Relaxed structures from a DFT study of the aqueous cleavage of the Si-C bond of Si(OSiH3)(OH)2-CH3 (a cluster model of a low-k organosilicate) by HF2⁻; 3 further explicit waters

They can include metastable forms and fragments. Learned potentials proposed many of the starting structures.

The reactants' complex (1 C, 2 F, 15 H, 6 O and 2 Si atoms, charge -1, singlet), relaxed in B3LYP-D4 in a continuum of water:
26
pbc="F F F"
O 0.056 -1.146 0.544
Si -0.997 0.128 0.572
O -0.598 1.22 -0.59
O -0.793 0.793 2.057
Si 0.023 0.804 3.483
C -2.754 -0.364 0.328
F 0.439 -2.402 -1.727
F 1.168 -0.821 -3.21
O 2.748 -0.399 0.719
O 1.931 1.138 -1.468
O -1.215 0.586 -3.302
H 0.157 -1.656 -0.302
H 0.36 1.274 -0.873
H -0.102 -0.512 4.156
H -0.565 1.859 4.34
H 1.46 1.096 3.252
H -3.083 -1.048 1.126
H -2.881 -0.873 -0.641
H -3.411 0.521 0.338
H 0.803 -1.645 -2.461
H 1.823 -0.728 0.776
H 2.875 0.124 1.525
H 2.355 0.652 -0.723
H 1.757 0.447 -2.146
H -1.172 0.876 -2.368
H -0.384 0.077 -3.405

The products' complex (1 C, 2 F, 15 H, 6 O and 2 Si atoms, charge -1, singlet), relaxed in B3LYP-D4 in a continuum of water:
26
pbc="F F F"
O -0.007 -0.286 1.394
Si 1.306 -0.455 0.468
O 1.23 0.138 -1.025
O 1.698 -2.02 0.393
Si 1.369 -3.591 0.757
C -1.674 -2.052 -1.213
F 2.54 0.274 1.231
F 0.626 2.504 -1.51
O -1.217 2.05 1.498
O 1.046 3.525 0.855
O -1.94 2.197 -1.168
H -0.485 0.598 1.447
H 0.991 1.11 -1.218
H 2.546 -4.168 1.447
H 0.181 -3.675 1.637
H 1.117 -4.333 -0.499
H -1.692 -2.422 -0.178
H -0.705 -2.294 -1.672
H -2.481 -2.53 -1.787
H -1.815 -0.962 -1.212
H -1.625 2.112 0.602
H -0.428 2.64 1.423
H 0.955 3.168 -0.072
H 1.843 3.105 1.21
H -2.4 3.007 -1.432
H -0.978 2.359 -1.377

An intermediate (1 C, 2 F, 15 H, 6 O and 2 Si atoms, charge -1, singlet), relaxed in B3LYP-D4 in a continuum of water:
26
pbc="F F F"
O 1.019 -2.206 0.928
Si 1.38 -0.946 -0.113
O 1.437 0.629 0.505
O -0.531 -0.721 -0.163
Si -1.653 -1.576 0.738
C 1.4 -1.189 -1.961
F 3.075 -1.146 0.123
F -1.478 0.917 -1.59
O 0.622 2.607 -1.406
O -0.397 1.728 2.239
O -2.54 2.302 0.513
H 1.789 -2.648 1.314
H 2.331 0.891 0.772
H -2.967 -0.995 0.37
H -1.44 -1.394 2.19
H -1.655 -3.011 0.383
H 0.822 -2.09 -2.223
H 2.419 -1.299 -2.358
H 0.917 -0.339 -2.468
H -0.954 0.047 -0.852
H -0.195 2.099 -1.607
H 1.034 2.046 -0.72
H 0.252 1.294 1.635
H -0.628 1.046 2.888
H -1.824 2.118 1.162
H -2.236 1.837 -0.297

An intermediate (1 C, 2 F, 15 H, 6 O and 2 Si atoms, charge -1, singlet), relaxed in B3LYP-D4 in a continuum of water:
26
pbc="F F F"
O -0.169 0.641 1.033
Si -1.256 -0.642 0.686
O -2.905 -0.302 0.533
O -1.06 -0.323 -1.064
Si -2.006 0.477 -2.129
C -0.583 -2.384 0.528
F -1.469 -0.77 2.424
F 1.162 1.033 2.947
O 1.432 -0.69 -2.073
O 3.237 1.962 1.414
O 1.502 1.786 -0.775
H 0.324 1.056 0.277
H -3.372 -0.311 1.381
H -1.218 0.666 -3.376
H -2.413 1.823 -1.644
H -3.236 -0.279 -2.487
H -0.522 -2.922 1.485
H -1.218 -2.966 -0.161
H 0.424 -2.359 0.08
H 0.521 0.829 2.116
H 1.881 -1.392 -1.579
H 0.513 -0.667 -1.702
H 3.954 1.309 1.419
H 2.575 1.614 2.05
H 1.685 0.963 -1.281
H 2.216 1.85 -0.101
